Relaxed structures: Cmcm SrSn(010) on P63/mmc MoSe2(0001)

4 cells of SrSn(010) on 9 of MoSe2(0001), with [102] along [11-20]; the film is strained by −2.1% and −4.4% in the plane and +1.7% along its normal. The learned potential PET-MAD placed the film on the substrate, for up to three pairs of terminations. DFT then relaxed up to 6 Å on each side of the interface, with the rest of the substrate held and the rest of the film rigid, and the same atoms of each slab alone.

The interface (36 Mo, 72 Se, 16 Sn and 16 Sr atoms), relaxed in r2SCAN+rVV10:
140
Lattice="9.9299 0 0 -4.9649 8.5995 0 0 0 50.4" pbc="T T F"
Se 1.66 0.955 7.487
Se 4.97 0.955 7.487
Se 8.28 0.955 7.487
Se 0.005 3.822 7.487
Se 3.315 3.822 7.487
Se 6.625 3.822 7.487
Se -1.65 6.688 7.487
Se 1.66 6.688 7.487
Se 4.97 6.688 7.487
Mo 0.003 1.91 9.141
Mo 3.313 1.91 9.141
Mo 6.623 1.91 9.141
Mo -1.652 4.777 9.141
Mo 1.658 4.777 9.141
Mo 4.968 4.777 9.141
Mo -3.307 7.643 9.141
Mo 0.003 7.643 9.141
Mo 3.313 7.643 9.141
Se 1.657 0.954 10.79
Se 4.967 0.954 10.79
Se 8.277 0.954 10.79
Se 0.002 3.82 10.79
Se 3.312 3.82 10.79
Se 6.622 3.82 10.79
Se -1.653 6.687 10.79
Se 1.657 6.687 10.79
Se 4.967 6.687 10.79
Se 0 1.911 14.075
Se 3.31 1.911 14.075
Se 6.62 1.911 14.075
Se -1.655 4.777 14.075
Se 1.655 4.777 14.075
Se 4.965 4.777 14.075
Se -3.31 7.644 14.075
Se 0 7.644 14.075
Se 3.31 7.644 14.075
Mo 1.655 0.956 15.734
Mo 4.965 0.956 15.734
Mo 8.275 0.956 15.734
Mo 0 3.822 15.734
Mo 3.31 3.822 15.734
Mo 6.62 3.822 15.734
Mo -1.655 6.689 15.734
Mo 1.655 6.689 15.734
Mo 4.965 6.689 15.734
Se 0 1.911 17.394
Se 3.31 1.911 17.394
Se 6.62 1.911 17.394
Se -1.655 4.777 17.394
Se 1.655 4.777 17.394
Se 4.965 4.777 17.394
Se -3.31 7.644 17.394
Se 0 7.644 17.394
Se 3.31 7.644 17.394
Se 1.655 0.956 20.638
Se 4.965 0.956 20.638
Se 8.275 0.956 20.638
Se 0 3.822 20.638
Se 3.31 3.822 20.638
Se 6.62 3.822 20.638
Se -1.655 6.689 20.638
Se 1.655 6.689 20.638
Se 4.965 6.689 20.638
Mo 0 1.911 22.297
Mo 3.31 1.911 22.297
Mo 6.62 1.911 22.297
Mo -1.655 4.777 22.297
Mo 1.655 4.777 22.297
Mo 4.965 4.777 22.297
Mo -3.31 7.644 22.297
Mo 0 7.644 22.297
Mo 3.31 7.644 22.297
Se 1.655 0.956 23.956
Se 4.965 0.956 23.956
Se 8.275 0.956 23.956
Se 0 3.822 23.956
Se 3.31 3.822 23.956
Se 6.62 3.822 23.956
Se -1.655 6.689 23.956
Se 1.655 6.689 23.956
Se 4.965 6.689 23.956
Se 0.009 1.917 27.163
Se 3.32 1.915 27.191
Se 6.637 1.909 27.178
Se -1.662 4.791 27.194
Se 1.663 4.782 27.163
Se 4.974 4.79 27.179
Se -3.308 7.645 27.179
Se 0.019 7.645 27.178
Se 3.317 7.649 27.197
Mo 4.995 0.948 28.84
Mo 1.639 0.955 28.837
Mo 8.301 0.974 28.847
Mo 0.021 3.819 28.826
Mo 6.604 3.812 28.848
Mo 3.311 3.851 28.837
Mo -1.645 6.722 28.848
Mo 1.66 6.672 28.847
Mo 4.975 6.693 28.85
Se 0.016 1.935 30.514
Se 3.321 1.914 30.47
Se 6.64 1.907 30.514
Se -1.66 4.79 30.47
Se 1.651 4.767 30.514
Se 4.965 4.779 30.516
Se 0.022 7.643 30.514
Se -3.302 7.658 30.516
Se 3.307 7.656 30.526
Sr 6.387 0.143 33.318
Sr 5.139 6.597 33.265
Sr 2.639 2.307 33.489
Sr -1.019 4.419 33.493
Sn -0.445 1.193 34.29
Sn 5.77 3.37 34.257
Sn 2.062 5.535 34.29
Sn -1.681 7.664 34.257
Sn 1.433 0.133 36.199
Sn 7.623 2.292 36.196
Sn 3.918 4.438 36.199
Sn 0.179 6.597 36.196
Sr 4.533 1.214 36.839
Sr -2.922 5.518 36.835
Sr 3.289 7.665 36.835
Sr 0.807 3.365 36.852
Sr 1.426 0.14 39.622
Sr 7.632 2.29 39.622
Sr 3.909 4.44 39.622
Sr 0.185 6.589 39.622
Sn 4.528 1.214 40.369
Sn 0.805 3.364 40.369
Sn -2.919 5.513 40.369
Sn 3.287 7.663 40.369
Sn 6.392 0.138 42.34
Sn 2.668 2.288 42.34
Sn -1.056 4.438 42.34
Sn 5.151 6.588 42.34
Sr -0.434 1.214 42.917
Sr 5.772 3.364 42.917
Sr 2.048 5.514 42.917
Sr -1.676 7.664 42.917

The strained slab of Cmcm SrSn(010) alone (16 Sn and 16 Sr atoms), relaxed in r2SCAN+rVV10:
32
Lattice="9.9299 0 0 -4.9649 8.5995 0 0 0 22.4" pbc="T T F"
Sr 6.399 0.13 6.507
Sr 2.675 2.28 6.507
Sr -1.048 4.429 6.507
Sr 5.158 6.579 6.507
Sn -0.428 1.204 7.12
Sn 5.779 3.354 7.12
Sn 2.055 5.504 7.12
Sn -1.669 7.654 7.12
Sn 1.433 0.129 9.087
Sn 7.64 2.279 9.087
Sn 3.916 4.429 9.087
Sn 0.192 6.579 9.087
Sr 4.537 1.204 9.841
Sr 0.813 3.354 9.841
Sr -2.911 5.504 9.841
Sr 3.295 7.654 9.841
Sr 1.436 0.127 12.551
Sr 7.642 2.277 12.551
Sr 3.918 4.426 12.551
Sr 0.195 6.576 12.551
Sn 4.538 1.201 13.298
Sn 0.814 3.35 13.298
Sn -2.909 5.5 13.298
Sn 3.297 7.65 13.298
Sn 6.402 0.125 15.269
Sn 2.678 2.275 15.269
Sn -1.046 4.425 15.269
Sn 5.16 6.575 15.269
Sr -0.425 1.201 15.846
Sr 5.781 3.351 15.846
Sr 2.058 5.501 15.846
Sr -1.666 7.65 15.846
